Relaxed structures: Pm-3m VRh3(100) on Fm-3m CaO(100)

4 cells of VRh3(100) on 5 of CaO(100), with [001] along [01-3]; the film is strained by +0.5% and +0.5% in the plane and −0.4% along its normal. The learned potential PET-MAD placed the film on the substrate, for up to three pairs of terminations. DFT then relaxed up to 6 Å on each side of the interface, with the rest of the substrate held and the rest of the film rigid, and the same atoms of each slab alone.

The interface (40 Ca, 40 O, 48 Rh and 16 V atoms), relaxed in r2SCAN+rVV10:
144
Lattice="3.3892 6.7783 0 -6.7783 3.3892 0 0 0 46.08" pbc="T T F"
Ca -1.694 1.692 6.907
O -3.39 3.386 6.938
O -0.001 3.386 6.938
Ca -5.083 5.081 6.907
Ca -1.694 5.081 6.907
Ca 1.696 5.081 6.907
O -3.39 6.775 6.938
O -0.001 6.775 6.938
O 3.389 6.775 6.938
Ca -1.694 8.47 6.907
O -1.695 1.694 9.283
Ca -6.778 3.388 9.273
Ca -3.389 3.388 9.273
Ca 0.001 3.388 9.273
O -5.085 5.084 9.283
O -1.695 5.084 9.283
O 1.694 5.084 9.283
Ca -3.389 6.777 9.273
Ca 0.001 6.777 9.273
O -1.695 8.473 9.283
O 0 0 11.665
Ca -1.695 1.695 11.665
O -3.389 3.389 11.665
O 0 3.389 11.665
Ca -5.084 5.084 11.665
Ca -1.695 5.084 11.665
Ca 1.695 5.084 11.665
O -3.389 6.778 11.665
O 0 6.778 11.665
Ca -1.695 8.473 11.665
Ca 0 0 14.062
O -1.695 1.695 14.062
Ca -3.389 3.389 14.062
Ca 0 3.389 14.062
O -5.084 5.084 14.062
O -1.695 5.084 14.062
O 1.695 5.084 14.062
Ca -3.389 6.778 14.062
Ca 0 6.778 14.062
O -1.695 8.473 14.062
O 0 0 16.458
Ca -1.695 1.695 16.458
O -3.389 3.389 16.458
O 0 3.389 16.458
Ca -5.084 5.084 16.458
Ca -1.695 5.084 16.458
Ca 1.695 5.084 16.458
O -3.389 6.778 16.458
O 0 6.778 16.458
Ca -1.695 8.473 16.458
Ca 0 0 18.855
O -1.695 1.695 18.855
Ca -3.389 3.389 18.855
Ca 0 3.389 18.855
O -5.084 5.084 18.855
O -1.695 5.084 18.855
O 1.695 5.084 18.855
Ca -3.389 6.778 18.855
Ca 0 6.778 18.855
O -1.695 8.473 18.855
O -3.429 3.403 21.236
O 0.054 3.38 21.249
Ca -5.093 5.08 21.23
Ca -1.695 5.084 21.188
Ca 1.702 5.088 21.23
O -3.445 6.788 21.249
O 0.038 6.765 21.236
O -0.001 0.001 21.265
Ca -1.713 1.697 21.259
Ca -1.678 8.471 21.258
O -1.697 5.084 23.346
O -1.719 1.641 23.533
O -1.674 8.527 23.532
Ca -0.002 0.001 23.668
Ca -3.364 3.405 23.725
Ca -0.107 3.448 23.665
Ca -3.287 6.721 23.662
Ca -0.03 6.763 23.723
O -5.254 5.095 24.047
O 1.861 5.074 24.043
Rh -1.599 1.637 25.746
Rh -1.803 8.524 25.745
V 2.258 5.002 26.011
V -5.654 5.168 26.013
Rh -0.234 4.254 26.328
Rh -3.156 5.918 26.324
V -2.584 3.471 26.674
V -0.801 6.699 26.675
Rh 0 0.001 27.361
Rh 1.694 3.39 27.909
Rh -4.392 4.252 28.001
Rh 1.003 5.918 28.004
Rh -3.391 1.697 28.087
Rh -0.802 2.445 28.163
Rh -2.589 7.723 28.163
Rh -1.697 5.085 28.327
Rh -5.089 2.602 29.938
Rh 0.101 4.213 29.949
Rh -3.494 5.957 29.949
Rh 1.695 7.57 29.94
V 0.824 1.708 30.02
V -2.521 3.341 30.044
V -0.872 6.829 30.045
V -4.216 8.463 30.02
Rh -0.002 0.002 31.837
Rh -3.391 1.696 31.837
Rh -0.849 2.543 31.837
Rh 1.692 3.391 31.837
Rh -4.239 4.238 31.837
Rh -1.697 5.085 31.837
Rh 0.845 5.933 31.837
Rh -2.544 7.627 31.837
Rh -1.697 0.849 33.715
V 0.845 1.696 33.715
Rh -5.086 2.543 33.715
V -2.544 3.391 33.715
Rh -0.002 4.238 33.715
V 2.54 5.085 33.715
Rh -3.391 5.933 33.715
V -0.849 6.78 33.715
Rh -0.852 2.544 35.544
Rh 1.691 3.39 35.544
Rh -4.241 4.238 35.544
Rh -1.698 5.085 35.544
Rh 0.843 5.933 35.544
Rh 3.385 6.779 35.544
Rh -2.546 7.628 35.544
Rh -0.004 8.474 35.544
Rh -1.699 0.849 37.419
Rh -5.088 2.543 37.419
Rh -0.004 4.238 37.419
Rh -3.393 5.933 37.419
V 0.85 1.698 37.51
V -2.539 3.393 37.51
V 2.544 5.088 37.51
V -0.845 6.782 37.51
Rh 0 0.003 39.183
Rh -3.389 1.698 39.183
Rh -0.847 2.542 39.183
Rh 1.694 3.393 39.183
Rh -4.236 4.237 39.183
Rh -1.695 5.087 39.183
Rh 0.847 5.932 39.183
Rh -2.542 7.626 39.183

The strained slab of Pm-3m VRh3(100) alone (48 Rh and 16 V atoms), relaxed in r2SCAN+rVV10:
64
Lattice="3.3892 6.7783 0 -6.7783 3.3892 0 0 0 26.88" pbc="T T F"
Rh -5.081 2.692 6.921
Rh 0.001 4.388 6.921
Rh -3.415 5.783 6.921
Rh 1.667 7.477 6.921
V -2.583 3.435 7.2
V -5.899 5.042 7.198
V 2.501 5.13 7.2
V -0.816 6.737 7.198
Rh -0.855 2.543 8.733
Rh -2.549 7.627 8.734
Rh 1.686 3.391 8.785
Rh -1.703 5.085 8.836
Rh 3.381 6.78 8.835
Rh -0.008 8.475 8.786
Rh -4.245 4.238 8.875
Rh 0.839 5.932 8.876
Rh -1.7 0.872 10.72
Rh -0.01 4.216 10.72
Rh -3.395 5.955 10.72
Rh -1.705 9.3 10.72
V 0.826 1.718 10.799
V -2.533 3.369 10.797
V -0.869 6.802 10.798
V -4.228 8.453 10.796
Rh -0.855 2.544 12.594
Rh 1.687 3.391 12.594
Rh -4.244 4.238 12.594
Rh -1.702 5.085 12.594
Rh 0.84 5.933 12.594
Rh 3.382 6.78 12.594
Rh -2.549 7.627 12.594
Rh -0.008 8.475 12.594
V 0.84 1.696 14.472
V -2.549 3.391 14.472
Rh -0.008 4.238 14.472
V 2.534 5.085 14.472
Rh -3.397 5.933 14.472
V -0.855 6.78 14.472
Rh 1.687 7.627 14.472
Rh -1.702 9.322 14.472
Rh -0.857 2.544 16.302
Rh 1.685 3.39 16.301
Rh -4.246 4.239 16.302
Rh -1.704 5.085 16.301
Rh 0.838 5.933 16.302
Rh 3.38 6.779 16.301
Rh -2.552 7.628 16.302
Rh -0.009 8.474 16.301
Rh -0.01 4.238 18.176
Rh -3.399 5.933 18.176
Rh 1.685 7.627 18.176
Rh -1.704 9.322 18.176
V 0.844 1.698 18.268
V -2.545 3.393 18.268
V 2.539 5.088 18.268
V -0.85 6.782 18.268
Rh -0.006 0.004 19.94
Rh -3.395 1.698 19.94
Rh -0.853 2.543 19.941
Rh 1.689 3.393 19.94
Rh -4.242 4.237 19.941
Rh -1.7 5.087 19.94
Rh 0.842 5.932 19.941
Rh -2.547 7.626 19.941

The interface (40 Ca, 40 O, 48 Rh and 16 V atoms), relaxed in r2SCAN+rVV10:
144
Lattice="3.3892 6.7783 0 -6.7783 3.3892 0 0 0 46.08" pbc="T T F"
Ca -1.694 1.692 6.927
Ca -5.083 5.081 6.927
Ca -1.694 5.081 6.927
Ca 1.696 5.081 6.927
Ca -1.694 8.47 6.927
O -3.39 3.386 6.958
O -0.001 3.386 6.958
O -3.39 6.775 6.958
O -0.001 6.775 6.958
O 3.389 6.775 6.958
O -1.695 1.694 9.303
Ca -6.778 3.388 9.293
Ca -3.389 3.388 9.293
Ca 0.001 3.388 9.293
O -5.085 5.084 9.303
O -1.695 5.084 9.303
O 1.694 5.084 9.303
Ca -3.389 6.777 9.293
Ca 0.001 6.777 9.293
O -1.695 8.473 9.303
O 0 0 11.685
Ca -1.695 1.695 11.685
O -3.389 3.389 11.685
O 0 3.389 11.685
Ca -5.084 5.084 11.685
Ca -1.695 5.084 11.685
Ca 1.695 5.084 11.685
O -3.389 6.778 11.685
O 0 6.778 11.685
Ca -1.695 8.473 11.685
Ca 0 0 14.081
O -1.695 1.695 14.081
Ca -3.389 3.389 14.081
Ca 0 3.389 14.081
O -5.084 5.084 14.081
O -1.695 5.084 14.081
O 1.695 5.084 14.081
Ca -3.389 6.778 14.081
Ca 0 6.778 14.081
O -1.695 8.473 14.081
O 0 0 16.478
Ca -1.695 1.695 16.478
O -3.389 3.389 16.478
O 0 3.389 16.478
Ca -5.084 5.084 16.478
Ca -1.695 5.084 16.478
Ca 1.695 5.084 16.478
O -3.389 6.778 16.478
O 0 6.778 16.478
Ca -1.695 8.473 16.478
Ca 0 0 18.874
O -1.695 1.695 18.874
Ca -3.389 3.389 18.874
Ca 0 3.389 18.874
O -5.084 5.084 18.874
O -1.695 5.084 18.874
O 1.695 5.084 18.874
Ca -3.389 6.778 18.874
Ca 0 6.778 18.874
O -1.695 8.473 18.874
Ca -1.693 5.084 21.219
Ca -1.701 1.686 21.267
O -6.777 3.389 21.263
O -3.399 3.386 21.256
O 0.005 3.378 21.256
Ca -5.091 5.091 21.267
Ca 1.704 5.076 21.267
O -3.391 6.789 21.256
O 0.013 6.782 21.256
Ca -1.686 8.482 21.267
O -1.693 5.084 23.465
Ca -6.776 3.388 23.644
Ca -3.386 3.444 23.636
Ca -0.053 3.39 23.636
Ca 0.002 6.724 23.636
Ca -3.333 6.777 23.635
O -1.721 1.616 23.664
O -5.16 5.113 23.666
O 1.776 5.054 23.664
O -1.661 8.551 23.664
Rh -1.734 0.954 25.99
Rh 2.444 5.031 25.99
Rh -5.809 5.132 25.987
Rh -1.634 9.208 25.989
Rh -2.505 3.423 26.326
Rh -0.025 4.26 26.328
Rh -3.34 5.903 26.327
Rh -0.861 6.739 26.329
V -6.767 3.387 27.595
V -3.377 1.693 27.877
Rh -0.737 2.416 27.945
Rh -4.348 4.136 27.945
Rh 0.982 6.027 27.946
V -5.071 6.774 27.877
Rh -2.629 7.747 27.946
V -1.683 5.079 27.99
Rh -2.53 3.371 29.802
Rh 0.027 4.234 29.802
Rh -3.393 5.928 29.802
Rh -0.836 6.791 29.802
Rh -1.677 0.848 29.872
Rh -5.916 5.076 29.872
Rh -4.227 8.476 29.873
Rh -1.688 9.315 29.872
V -3.377 1.692 31.678
Rh -0.835 2.539 31.678
V -6.766 3.387 31.678
Rh -4.224 4.234 31.678
V -1.683 5.081 31.678
Rh 0.859 5.928 31.678
V -5.072 6.776 31.678
Rh -2.53 7.623 31.678
Rh -1.683 0.845 33.556
Rh -5.072 2.539 33.556
Rh -2.53 3.387 33.556
Rh 0.012 4.234 33.556
Rh -5.919 5.081 33.556
Rh -3.377 5.928 33.556
Rh -0.835 6.776 33.556
Rh -4.224 8.47 33.556
V -3.377 1.692 35.351
Rh -0.835 2.539 35.426
V -6.766 3.386 35.351
Rh -4.224 4.234 35.426
V -1.682 5.081 35.351
Rh 0.86 5.929 35.426
V -5.071 6.776 35.351
Rh -2.529 7.623 35.426
Rh -1.683 0.844 37.32
Rh -5.072 2.538 37.32
Rh -2.531 3.385 37.32
Rh 0.011 4.233 37.32
Rh -5.921 5.079 37.32
Rh -3.378 5.927 37.32
Rh -0.837 6.774 37.32
Rh -4.226 8.468 37.32
V -3.373 1.692 38.989
V -6.762 3.387 38.989
V -1.678 5.081 38.989
V -5.067 6.776 38.989
Rh -0.838 2.539 39.2
Rh -4.227 4.233 39.2
Rh 0.857 5.928 39.2
Rh -2.533 7.622 39.2

The strained slab of Pm-3m VRh3(100) alone (48 Rh and 16 V atoms), relaxed in r2SCAN+rVV10:
64
Lattice="3.3892 6.7783 0 -6.7783 3.3892 0 0 0 26.88" pbc="T T F"
Rh -1.677 0.843 6.919
Rh -5.066 2.538 6.919
Rh -2.525 3.386 6.919
Rh 0.017 4.233 6.919
Rh -5.914 5.08 6.919
Rh -3.372 5.927 6.919
Rh -0.83 6.775 6.919
Rh -4.219 8.469 6.919
V -3.372 1.69 8.582
V -6.761 3.385 8.582
V -1.677 5.08 8.582
V -5.066 6.774 8.582
Rh -0.831 2.538 8.695
Rh -4.22 4.233 8.695
Rh 0.864 5.928 8.695
Rh -2.525 7.622 8.695
Rh -1.678 0.844 10.571
Rh -5.067 2.539 10.571
Rh -2.525 3.386 10.571
Rh 0.017 4.233 10.571
Rh -5.914 5.08 10.571
Rh -3.373 5.928 10.571
Rh -0.83 6.775 10.571
Rh -4.22 8.47 10.571
V -3.373 1.691 12.412
Rh -0.831 2.538 12.412
V -6.762 3.386 12.412
Rh -4.22 4.233 12.412
V -1.678 5.08 12.412
Rh 0.864 5.928 12.412
V -5.067 6.775 12.412
Rh -2.525 7.622 12.412
Rh -1.678 0.844 14.29
Rh -5.067 2.538 14.29
Rh -2.525 3.386 14.29
Rh 0.017 4.233 14.29
Rh -5.914 5.08 14.29
Rh -3.373 5.928 14.29
Rh -0.831 6.775 14.29
Rh -4.22 8.469 14.29
V -3.372 1.691 16.085
V -6.761 3.385 16.085
V -1.677 5.08 16.085
V -5.067 6.775 16.085
Rh -0.83 2.538 16.16
Rh -4.219 4.233 16.16
Rh 0.865 5.928 16.16
Rh -2.524 7.622 16.16
Rh -1.679 0.843 18.054
Rh -5.068 2.537 18.054
Rh -2.527 3.384 18.054
Rh 0.016 4.232 18.054
Rh -5.916 5.078 18.054
Rh -3.373 5.926 18.054
Rh -0.832 6.773 18.054
Rh -4.221 8.467 18.054
V -3.368 1.691 19.724
V -6.757 3.386 19.724
V -1.673 5.08 19.724
V -5.063 6.775 19.724
Rh -0.833 2.538 19.935
Rh -4.223 4.232 19.935
Rh 0.861 5.927 19.935
Rh -2.528 7.622 19.935
